Relaxed structures from a DFT study of the asymmetric 83° grain boundary (1 0 -1)/(-3 3 -2) in C11b WSi2

They can include metastable forms and reference structures, such as a clean host or a free molecule. Learned potentials proposed many of the starting structures, and made any amorphous part.

A form of the boundary (176 Si and 88 W atoms), relaxed in r2SCAN:
264
Lattice="9.0565 0 -0.0035 -0.0274 11.9651 -0.0005 1.0166 -2.1688 33.1327" pbc="T T T"
Si 0.544 1.918 0.496
Si 5.073 1.919 0.496
Si 3.937 4.913 0.497
Si 8.465 4.914 0.496
Si 2.805 7.9 0.484
Si 7.33 7.902 0.483
Si 1.666 10.889 0.482
Si 6.194 10.889 0.485
W 2.809 2.776 1.506
W 7.34 2.776 1.502
W 1.676 5.765 1.492
W 6.202 5.767 1.484
W 0.545 8.754 1.466
W 5.076 8.756 1.464
W 3.929 11.75 1.48
W 8.463 11.754 1.478
Si 1.7 0.631 2.461
Si 6.223 0.629 2.469
Si 0.558 3.627 2.49
Si 5.076 3.634 2.494
Si 3.943 6.638 2.494
Si 8.474 6.631 2.475
Si 2.821 9.611 2.475
Si 7.33 9.62 2.486
Si 7.32 4.51 3.443
Si 0.527 10.416 3.428
Si 3.935 1.496 3.481
Si 8.438 1.498 3.5
Si 2.814 4.485 3.481
Si 1.665 7.477 3.457
Si 6.185 7.468 3.464
Si 5.058 10.439 3.456
W 6.19 2.361 4.449
W 3.932 8.333 4.423
W 8.461 8.311 4.422
W 2.809 11.336 4.449
W 7.33 11.303 4.397
W 1.671 2.344 4.483
W 0.539 5.331 4.466
W 5.063 5.332 4.471
Si 0.617 0.131 5.257
Si 5.141 0.155 5.384
Si 8.399 3.315 5.411
Si 1.687 9.16 5.439
Si 6.167 9.169 5.445
Si 3.936 3.201 5.534
Si 2.815 6.234 5.485
Si 7.318 6.191 5.496
Si 6.19 4.062 6.407
Si 1.769 4.172 6.385
Si 8.396 9.957 6.418
Si 0.493 6.983 6.459
Si 5.016 6.994 6.467
Si 2.969 0.958 6.579
Si 3.855 10.199 6.627
Si 6.268 1.628 6.917
Si 0.753 2.095 6.914
Si 8.348 0.263 7.288
W 2.779 7.92 7.339
W 7.302 7.888 7.341
W 1.56 10.933 7.369
W 6.21 10.959 7.374
W 3.904 4.888 7.532
W 8.43 4.877 7.521
Si 0.59 8.742 8.203
Si 5.135 8.772 8.196
Si 1.595 5.946 8.474
Si 6.124 5.92 8.474
Si 3.878 2.241 8.747
W 1.62 3.412 8.805
W 6.173 3.363 8.778
Si 8.395 2.195 9.019
Si 1.705 0.812 9.263
Si 6.093 0.795 9.299
W 3.901 -0.471 9.554
W 8.433 -0.435 9.621
Si 1.658 10.268 9.843
Si 6.204 10.263 9.855
Si 3.889 6.305 10.096
Si 8.413 6.3 10.067
Si 3.753 8.902 10.077
Si 8.289 8.898 10.102
W 1.606 7.668 10.341
W 6.148 7.661 10.336
Si 1.628 5.104 10.776
Si 6.161 5.096 10.775
W 3.894 3.837 10.908
W 8.417 3.845 10.943
Si 1.638 2.54 11.235
Si 6.148 2.54 11.235
Si 3.902 1.248 11.41
Si 8.433 1.26 11.476
W 1.634 -0.012 11.781
W 6.168 -0.016 11.79
Si 3.881 10.682 11.972
Si 8.408 10.676 12.036
Si 1.605 9.377 12.28
Si 6.127 9.373 12.281
W 3.882 8.113 12.51
W 8.411 8.117 12.526
Si 1.618 6.816 12.719
Si 6.147 6.814 12.717
Si 3.887 5.523 12.89
Si 8.416 5.532 12.916
W 1.627 4.244 13.227
W 6.153 4.244 13.228
Si 3.89 2.984 13.437
Si 8.418 2.99 13.451
Si 1.634 1.688 13.724
Si 6.157 1.687 13.727
W 3.897 0.416 13.967
W 8.426 0.418 13.982
Si 1.638 -0.863 14.226
Si 6.161 -0.865 14.232
Si 3.873 9.792 14.449
Si 8.401 9.79 14.465
W 1.614 8.522 14.73
W 6.139 8.521 14.732
Si 3.879 7.246 14.948
Si 8.406 7.247 14.959
Si 1.62 5.952 15.202
Si 6.145 5.952 15.205
W 3.886 4.684 15.438
W 8.413 4.686 15.443
Si 1.625 3.414 15.695
Si 6.152 3.414 15.7
Si 3.893 2.119 15.939
Si 8.42 2.12 15.946
W 1.631 0.842 16.194
W 6.158 0.841 16.198
Si 3.898 -0.434 16.432
Si 8.424 -0.434 16.442
Si 1.609 10.229 16.691
Si 6.135 10.229 16.701
W 3.874 8.954 16.935
W 8.402 8.953 16.939
Si 1.613 7.675 17.186
Si 6.14 7.676 17.194
Si 3.881 6.381 17.433
Si 8.408 6.381 17.438
W 1.62 5.109 17.69
W 6.147 5.11 17.695
Si 3.888 3.843 17.927
Si 8.413 3.843 17.931
Si 1.627 2.548 18.174
Si 6.154 2.549 18.185
W 3.894 1.273 18.401
W 8.419 1.273 18.403
Si 1.632 0.005 18.668
Si 6.16 0.003 18.684
Si 3.872 10.66 18.901
Si 8.395 10.658 18.907
W 1.607 9.377 19.151
W 6.136 9.379 19.166
Si 3.876 8.108 19.406
Si 8.399 8.107 19.409
Si 1.615 6.805 19.682
Si 6.143 6.811 19.696
W 3.88 5.551 19.905
W 8.406 5.551 19.905
Si 1.617 4.263 20.217
Si 6.146 4.272 20.243
Si 3.886 2.981 20.416
Si 8.415 2.979 20.414
W 1.622 1.678 20.607
W 6.151 1.682 20.623
Si 3.906 0.421 20.852
Si 8.428 0.418 20.853
Si 1.625 -0.881 21.097
Si 6.152 -0.888 21.161
W 3.865 9.811 21.343
W 8.399 9.807 21.352
Si 1.6 8.535 21.657
Si 6.131 8.547 21.723
Si 3.885 7.255 21.898
Si 8.395 7.255 21.898
W 1.616 5.95 22.19
W 6.139 5.958 22.225
Si 3.872 4.699 22.358
Si 8.405 4.691 22.357
W 3.885 2.134 22.797
W 8.427 2.127 22.792
Si 1.744 0.897 23.031
Si 6.144 3.489 23.037
Si 6.28 0.893 23.056
Si 1.62 3.495 23.066
Si 3.829 -0.468 23.278
Si 8.375 -0.473 23.29
W 1.6 10.23 23.512
W 6.132 10.266 23.579
Si 3.94 9 23.834
Si 8.328 8.983 23.87
Si 1.638 7.6 24.114
W 8.413 6.383 24.328
W 3.86 6.432 24.355
Si 6.155 7.554 24.386
Si 8.438 3.849 24.659
Si 3.909 3.875 24.659
Si 4.898 1.023 24.937
Si 9.443 1.053 24.929
W 1.603 4.918 25.612
W 6.129 4.907 25.601
W 3.823 -1.164 25.759
W 8.473 -1.138 25.764
W 2.731 1.907 25.792
W 7.254 1.875 25.794
Si 1.685 9.532 25.844
Si 9.28 7.7 26.219
Si 3.765 8.167 26.216
Si 6.178 -0.404 26.506
Si 7.064 8.837 26.554
Si 1.637 -0.162 26.715
Si 5.017 2.801 26.666
Si 9.54 2.812 26.674
Si 8.264 5.623 26.748
Si 3.843 5.733 26.726
Si 2.715 3.604 27.637
Si 7.218 3.56 27.648
Si 6.097 6.594 27.599
Si 3.866 0.626 27.688
Si 8.346 0.635 27.694
Si 1.634 6.48 27.722
Si 4.892 9.64 27.749
Si 9.416 9.664 27.876
W 8.362 7.451 28.65
W 2.702 -1.508 28.736
W 7.224 -1.541 28.684
W 1.572 1.483 28.711
W 6.101 1.461 28.71
W 4.97 4.463 28.662
W 9.494 4.464 28.667
W 3.843 7.434 28.683
Si 1.595 8.297 29.633
Si 4.975 -0.644 29.677
Si 9.506 -0.621 29.705
Si 3.848 2.327 29.669
Si 8.368 2.318 29.676
Si 2.713 5.285 29.69
Si 7.219 5.31 29.652
Si 6.098 8.299 29.652
Si 2.703 0.175 30.647
Si 6.09 3.156 30.639
Si 4.957 6.161 30.639
Si 9.475 6.167 30.643
Si 7.212 0.184 30.658
Si 1.559 3.164 30.658
Si 3.81 9.166 30.664
Si 8.333 9.164 30.672
W 3.831 4.027 31.649
W 8.357 4.03 31.641
W 2.693 7.018 31.631
W 7.224 7.019 31.627
W 1.57 -1.959 31.655
W 6.104 -1.955 31.653
W 4.957 1.039 31.669
W 9.488 1.041 31.667
Si 3.839 -1.094 32.648
Si 2.702 1.893 32.65
Si 7.228 1.895 32.649
Si 1.568 4.881 32.637
Si 6.095 4.882 32.636
Si 4.96 7.876 32.637
Si 9.489 7.877 32.637
Si 8.367 -1.094 32.651

A form of the boundary (176 Si and 88 W atoms), relaxed in r2SCAN:
264
Lattice="9.0565 0 -0.0071 -0.0274 11.9651 0.0086 1.0299 -2.1942 33.1299" pbc="T T T"
Si 0.545 1.919 0.496
Si 5.073 1.918 0.496
Si 3.937 4.914 0.496
Si 8.466 4.912 0.498
Si 2.802 7.902 0.483
Si 7.333 7.9 0.484
Si 1.665 10.888 0.485
Si 6.194 10.889 0.482
W 2.812 2.776 1.502
W 7.337 2.775 1.506
W 1.674 5.767 1.484
W 6.205 5.765 1.492
W 0.547 8.756 1.464
W 5.073 8.754 1.465
W 8.457 11.749 1.48
W 3.935 11.753 1.478
Si 1.694 0.629 2.469
Si 6.228 0.63 2.461
Si 0.548 3.633 2.494
Si 5.086 3.627 2.49
Si 3.946 6.63 2.474
Si 8.471 6.638 2.494
Si 2.802 9.619 2.486
Si 7.35 9.61 2.475
Si 2.791 4.509 3.443
Si 5.055 10.415 3.428
Si 3.91 1.497 3.501
Si 8.463 1.496 3.482
Si 7.342 4.484 3.481
Si 1.656 7.468 3.464
Si 6.194 7.476 3.456
Si 0.53 10.438 3.456
W 1.662 2.36 4.449
W 3.932 8.311 4.422
W 8.46 8.333 4.423
W 2.802 11.303 4.398
W 7.337 11.335 4.449
W 6.199 2.343 4.483
W 0.534 5.332 4.471
W 5.067 5.33 4.466
Si 5.145 0.13 5.257
Si 0.612 0.154 5.384
Si 3.871 3.314 5.41
Si 1.638 9.168 5.445
Si 6.215 9.158 5.439
Si 8.464 3.199 5.534
Si 2.79 6.19 5.496
Si 7.342 6.234 5.485
Si 1.661 4.062 6.407
Si 6.297 4.171 6.385
Si 3.868 9.956 6.418
Si 0.487 6.994 6.467
Si 5.021 6.982 6.458
Si 7.495 0.956 6.579
Si 8.383 10.199 6.627
Si 1.74 1.627 6.917
Si 5.28 2.095 6.913
Si 3.819 0.262 7.288
W 2.773 7.887 7.341
W 7.306 7.919 7.339
W 6.088 10.931 7.37
W 1.681 10.958 7.374
W 3.902 4.876 7.52
W 8.431 4.888 7.533
Si 5.117 8.74 8.204
Si 0.606 8.772 8.196
Si 1.596 5.919 8.473
Si 6.121 5.945 8.473
Si 8.405 2.242 8.747
W 1.643 3.361 8.777
W 6.147 3.411 8.805
Si 3.865 2.194 9.018
Si 1.563 0.793 9.299
Si 6.233 0.81 9.262
W 8.428 -0.473 9.554
W 3.903 -0.437 9.62
Si 6.184 10.266 9.843
Si 1.674 10.262 9.856
Si 3.884 6.299 10.068
Si 8.416 6.304 10.092
Si 3.76 8.896 10.101
Si 8.281 8.9 10.077
W 1.619 7.66 10.335
W 6.133 7.667 10.34
Si 1.631 5.095 10.774
Si 6.155 5.103 10.775
W 3.887 3.844 10.942
W 8.421 3.835 10.907
Si 1.619 2.539 11.234
Si 6.165 2.539 11.235
Si 8.429 1.246 11.41
Si 3.904 1.259 11.475
W 1.639 -0.017 11.79
W 6.161 -0.013 11.781
Si 3.879 10.675 12.035
Si 8.408 10.681 11.972
Si 1.598 9.373 12.28
Si 6.132 9.376 12.279
W 3.882 8.117 12.525
W 8.41 8.113 12.51
Si 1.618 6.813 12.716
Si 6.146 6.815 12.719
Si 3.887 5.531 12.915
Si 8.415 5.522 12.89
W 1.624 4.243 13.227
W 6.155 4.243 13.227
Si 8.418 2.983 13.436
Si 3.889 2.989 13.451
Si 1.628 1.686 13.726
Si 6.162 1.687 13.724
W 3.897 0.417 13.982
W 8.424 0.415 13.966
Si 1.633 -0.866 14.232
Si 6.165 -0.864 14.226
Si 8.401 9.791 14.448
Si 3.872 9.79 14.465
W 1.61 8.521 14.731
W 6.141 8.522 14.729
Si 8.407 7.246 14.948
Si 3.878 7.247 14.959
Si 1.616 5.952 15.205
Si 6.148 5.951 15.202
W 3.885 4.685 15.442
W 8.414 4.684 15.437
Si 1.623 3.414 15.699
Si 6.153 3.413 15.695
Si 3.892 2.12 15.946
Si 8.421 2.119 15.938
W 1.63 0.841 16.198
W 6.159 0.842 16.194
Si 3.896 -0.435 16.442
Si 8.426 -0.434 16.432
Si 1.607 10.229 16.7
Si 6.137 10.229 16.691
W 3.874 8.953 16.939
W 8.403 8.954 16.935
Si 1.612 7.676 17.194
Si 6.141 7.675 17.186
Si 3.88 6.381 17.437
Si 8.41 6.381 17.433
W 1.619 5.111 17.695
W 6.148 5.109 17.69
Si 3.885 3.843 17.93
Si 8.417 3.843 17.927
Si 1.626 2.549 18.184
Si 6.155 2.548 18.174
W 3.891 1.273 18.403
W 8.423 1.274 18.401
Si 1.632 0.003 18.684
Si 6.161 0.005 18.667
Si 3.868 10.659 18.907
Si 8.4 10.66 18.901
W 1.608 9.38 19.166
W 6.135 9.378 19.15
Si 3.871 8.108 19.409
Si 8.405 8.108 19.406
Si 1.615 6.812 19.696
Si 6.144 6.805 19.682
W 3.878 5.552 19.906
W 8.409 5.552 19.905
Si 1.618 4.273 20.243
Si 6.146 4.264 20.217
Si 3.887 2.98 20.414
Si 8.415 2.981 20.416
W 1.623 1.682 20.622
W 6.151 1.678 20.607
Si 3.901 0.418 20.853
Si 8.435 0.422 20.852
Si 6.154 -0.881 21.097
Si 1.624 -0.887 21.161
W 8.394 9.812 21.342
W 3.872 9.808 21.351
Si 1.603 8.548 21.723
Si 6.129 8.536 21.657
Si 3.868 7.256 21.897
Si 8.414 7.256 21.898
W 1.612 5.96 22.225
W 6.146 5.951 22.19
Si 3.878 4.692 22.357
Si 8.401 4.7 22.359
W 3.9 2.128 22.792
W 8.414 2.135 22.797
Si 6.273 0.898 23.031
Si 1.617 3.491 23.04
Si 1.752 0.894 23.055
Si 6.149 3.495 23.064
Si 3.848 -0.471 23.289
Si 8.358 -0.467 23.277
W 6.13 10.231 23.512
W 1.605 10.268 23.578
Si 8.47 9.002 23.834
Si 3.8 8.984 23.87
Si 6.168 7.601 24.114
W 3.885 6.384 24.327
W 8.389 6.433 24.355
Si 1.628 7.553 24.385
Si 3.912 3.85 24.659
Si 8.437 3.876 24.659
Si 9.427 1.023 24.936
Si 4.916 1.055 24.929
W 1.602 4.907 25.6
W 6.131 4.919 25.612
W 8.352 -1.163 25.758
W 3.945 -1.137 25.763
W 2.726 1.876 25.793
W 7.259 1.908 25.792
Si 6.214 9.533 25.845
Si 4.753 7.7 26.219
Si 8.293 8.168 26.216
Si 1.65 -0.404 26.505
Si 2.538 8.839 26.553
Si 6.165 -0.161 26.714
Si 5.012 2.812 26.674
Si 9.546 2.801 26.666
Si 3.736 5.624 26.748
Si 8.372 5.733 26.726
Si 2.691 3.561 27.647
Si 7.243 3.605 27.636
Si 1.568 6.596 27.598
Si 3.818 0.636 27.693
Si 8.395 0.626 27.688
Si 6.161 6.481 27.722
Si 9.421 9.641 27.748
Si 4.888 9.665 27.875
W 3.834 7.452 28.649
W 2.696 -1.54 28.683
W 7.231 -1.508 28.734
W 1.573 1.462 28.709
W 6.101 1.484 28.71
W 4.966 4.464 28.666
W 9.499 4.463 28.662
W 8.371 7.435 28.683
Si 6.123 8.297 29.632
Si 4.978 -0.621 29.705
Si 9.503 -0.644 29.676
Si 3.839 2.318 29.676
Si 8.377 2.327 29.668
Si 2.691 5.31 29.651
Si 7.241 5.286 29.69
Si 1.569 8.299 29.651
Si 7.231 0.176 30.646
Si 1.562 3.157 30.639
Si 4.947 6.168 30.642
Si 9.485 6.162 30.638
Si 2.683 0.184 30.658
Si 6.087 3.164 30.658
Si 3.805 9.165 30.672
Si 8.338 9.166 30.664
W 3.828 4.03 31.64
W 8.359 4.028 31.648
W 2.696 7.02 31.627
W 7.221 7.019 31.63
W 1.576 -1.955 31.652
W 6.098 -1.959 31.654
W 4.96 1.041 31.667
W 9.485 1.039 31.669
Si 3.839 -1.095 32.65
Si 8.367 -1.094 32.648
Si 2.7 1.895 32.648
Si 7.231 1.893 32.649
Si 1.567 4.882 32.635
Si 6.096 4.881 32.636
Si 4.96 7.877 32.636
Si 9.488 7.876 32.636

A form of the boundary (176 Si and 88 W atoms), relaxed in r2SCAN:
264
Lattice="9.0565 0 -0.0014 -0.0274 11.9651 -0.0056 0.9271 -2.1056 33.1138" pbc="T T T"
Si 0.546 1.921 0.497
Si 5.074 1.921 0.497
Si 3.935 4.918 0.5
Si 8.463 4.918 0.5
Si 2.803 7.895 0.481
Si 7.331 7.895 0.481
Si 1.664 10.887 0.482
Si 6.192 10.887 0.482
W 2.81 2.774 1.513
W 7.339 2.774 1.513
W 1.672 5.767 1.492
W 6.2 5.767 1.492
W 0.545 8.755 1.461
W 5.073 8.755 1.461
W 3.932 11.749 1.479
W 8.46 11.749 1.479
Si 1.701 0.628 2.463
Si 6.229 0.628 2.463
Si 0.555 3.64 2.495
Si 5.083 3.64 2.495
Si 3.936 6.639 2.499
Si 8.464 6.639 2.499
Si 2.811 9.6 2.468
Si 7.34 9.6 2.468
Si 0.519 10.415 3.435
Si 5.047 10.415 3.435
Si 3.941 1.5 3.466
Si 8.469 1.5 3.466
Si 2.792 4.498 3.471
Si 7.321 4.498 3.471
Si 1.653 7.475 3.47
Si 6.181 7.475 3.47
W 3.919 8.331 4.425
W 8.447 8.331 4.425
W 2.805 11.337 4.423
W 7.333 11.337 4.424
W 1.683 2.326 4.498
W 6.211 2.327 4.498
W 0.528 5.328 4.473
W 5.056 5.328 4.473
Si 0.596 0.077 5.316
Si 5.124 0.077 5.316
Si 3.897 3.298 5.479
Si 8.426 3.298 5.479
Si 2.776 6.212 5.51
Si 7.304 6.212 5.51
Si 1.659 9.171 5.454
Si 6.187 9.171 5.454
Si 2.965 0.967 6.45
Si 7.493 0.967 6.45
Si 1.683 4.074 6.409
Si 6.211 4.074 6.409
Si 0.465 7.011 6.464
Si 4.993 7.011 6.464
Si 3.835 10.186 6.629
Si 8.363 10.186 6.629
Si 0.733 1.786 7.017
Si 5.262 1.786 7.017
W 2.757 7.926 7.344
W 7.286 7.926 7.344
W 1.607 10.991 7.361
W 6.135 10.991 7.361
W 3.854 4.91 7.535
W 8.382 4.91 7.536
Si 0.58 8.787 8.196
Si 5.108 8.787 8.196
Si 1.55 5.96 8.47
Si 6.077 5.96 8.47
W 1.555 3.416 8.787
W 6.084 3.416 8.787
Si 3.771 2.236 8.972
Si 8.299 2.236 8.972
Si 1.622 0.811 9.254
Si 6.15 0.811 9.254
W 3.866 -0.429 9.565
W 8.395 -0.428 9.565
Si 1.633 10.294 9.845
Si 6.162 10.293 9.845
Si 3.844 6.332 10.091
Si 8.372 6.331 10.087
Si 3.717 8.926 10.067
Si 8.246 8.926 10.067
W 1.575 7.688 10.333
W 6.104 7.688 10.333
Si 1.581 5.123 10.77
Si 6.11 5.123 10.77
W 3.842 3.861 10.926
W 8.37 3.861 10.926
Si 1.581 2.56 11.234
Si 6.109 2.56 11.234
Si 3.865 1.271 11.44
Si 8.393 1.271 11.44
W 1.597 0.012 11.773
W 6.125 0.012 11.773
Si 3.842 10.704 11.968
Si 8.37 10.704 11.968
Si 1.562 9.402 12.27
Si 6.09 9.402 12.27
W 3.843 8.138 12.504
W 8.371 8.139 12.504
Si 1.578 6.84 12.71
Si 6.107 6.84 12.71
Si 3.845 5.555 12.905
Si 8.373 5.555 12.905
W 1.583 4.269 13.222
W 6.111 4.269 13.222
Si 3.847 3.009 13.436
Si 8.375 3.009 13.436
Si 1.59 1.712 13.719
Si 6.119 1.712 13.719
W 3.857 0.438 13.962
W 8.385 0.438 13.962
Si 1.595 -0.841 14.218
Si 6.123 -0.841 14.218
Si 3.833 9.818 14.441
Si 8.361 9.818 14.441
W 1.572 8.547 14.719
W 6.1 8.547 14.719
Si 3.838 7.273 14.942
Si 8.366 7.273 14.942
Si 1.577 5.977 15.195
Si 6.105 5.977 15.195
W 3.844 4.71 15.432
W 8.372 4.71 15.432
Si 1.583 3.438 15.69
Si 6.111 3.438 15.69
Si 3.851 2.143 15.933
Si 8.38 2.143 15.933
W 1.59 0.865 16.187
W 6.118 0.865 16.187
Si 3.856 -0.411 16.428
Si 8.384 -0.411 16.428
Si 1.567 10.255 16.685
Si 6.095 10.255 16.685
W 3.833 8.979 16.926
W 8.361 8.979 16.926
Si 1.572 7.701 17.18
Si 6.1 7.701 17.18
Si 3.84 6.406 17.423
Si 8.368 6.406 17.423
W 1.579 5.134 17.681
W 6.107 5.134 17.681
Si 3.846 3.867 17.918
Si 8.374 3.867 17.918
Si 1.585 2.571 18.171
Si 6.113 2.571 18.171
W 3.851 1.297 18.394
W 8.379 1.297 18.394
Si 1.59 0.026 18.672
Si 6.118 0.026 18.672
Si 3.828 10.685 18.895
Si 8.356 10.685 18.895
W 1.566 9.406 19.151
W 6.094 9.406 19.151
Si 3.833 8.132 19.394
Si 8.361 8.132 19.394
Si 1.576 6.835 19.677
Si 6.104 6.835 19.677
W 3.84 5.575 19.891
W 8.368 5.575 19.891
Si 1.578 4.289 20.208
Si 6.106 4.289 20.208
Si 3.844 3.004 20.403
Si 8.373 3.004 20.403
W 1.58 1.705 20.609
W 6.108 1.706 20.609
Si 3.861 0.442 20.843
Si 8.389 0.442 20.843
Si 1.581 -0.86 21.145
Si 6.109 -0.86 21.145
W 3.826 9.832 21.34
W 8.354 9.832 21.34
Si 1.558 8.573 21.673
Si 6.086 8.573 21.673
Si 3.842 7.284 21.879
Si 8.37 7.285 21.879
W 1.581 5.983 22.187
W 6.109 5.983 22.187
Si 3.841 4.721 22.343
Si 8.37 4.721 22.343
W 3.848 2.156 22.78
W 8.376 2.156 22.78
Si 1.705 0.918 23.046
Si 6.234 0.918 23.046
Si 1.579 3.513 23.026
Si 6.107 3.512 23.022
Si 3.79 -0.449 23.268
Si 8.318 -0.449 23.268
W 1.557 10.272 23.548
W 6.085 10.273 23.548
Si 3.801 9.034 23.859
Si 8.329 9.034 23.859
Si 1.652 7.609 24.141
Si 6.18 7.608 24.141
W 3.868 6.428 24.326
W 8.396 6.428 24.326
Si 3.874 3.884 24.643
Si 8.401 3.885 24.643
Si 4.843 1.057 24.917
Si 9.371 1.057 24.917
W 1.569 4.934 25.577
W 6.097 4.934 25.578
W 3.816 -1.147 25.752
W 8.345 -1.147 25.752
W 2.666 1.918 25.769
W 7.194 1.918 25.769
Si 4.69 8.058 26.096
Si 9.218 8.058 26.096
Si 1.588 -0.342 26.484
Si 6.116 -0.342 26.484
Si 4.959 2.833 26.649
Si 9.487 2.833 26.649
Si 3.74 5.77 26.704
Si 8.268 5.77 26.704
Si 2.458 8.877 26.663
Si 6.986 8.877 26.663
Si 2.647 3.632 27.603
Si 7.175 3.632 27.603
Si 1.526 6.546 27.634
Si 6.054 6.546 27.634
Si 3.764 0.673 27.659
Si 8.292 0.673 27.659
Si 4.827 9.767 27.797
Si 9.355 9.767 27.797
W 4.895 4.516 28.64
W 9.423 4.516 28.64
W 3.74 7.518 28.615
W 8.268 7.518 28.615
W 2.618 -1.493 28.689
W 7.146 -1.493 28.689
W 1.504 1.513 28.688
W 6.032 1.513 28.688
Si 3.77 2.369 29.643
Si 8.298 2.369 29.643
Si 2.631 5.346 29.642
Si 7.159 5.346 29.642
Si 1.482 8.344 29.647
Si 6.01 8.344 29.647
Si 4.904 -0.571 29.678
Si 9.432 -0.571 29.678
Si 2.612 0.244 30.645
Si 7.14 0.244 30.645
Si 1.487 3.205 30.614
Si 6.015 3.205 30.614
Si 4.868 6.204 30.618
Si 9.396 6.204 30.618
Si 3.722 9.216 30.65
Si 8.25 9.216 30.65
W 1.491 -1.905 31.633
W 6.019 -1.905 31.633
W 3.751 4.077 31.621
W 8.279 4.077 31.621
W 2.613 7.07 31.6
W 7.141 7.07 31.6
W 4.878 1.089 31.652
W 9.406 1.089 31.652
Si 3.759 -1.042 32.63
Si 8.287 -1.042 32.631
Si 2.62 1.95 32.632
Si 7.148 1.95 32.632
Si 1.488 4.926 32.613
Si 6.016 4.926 32.613
Si 4.877 7.923 32.616
Si 9.405 7.923 32.616
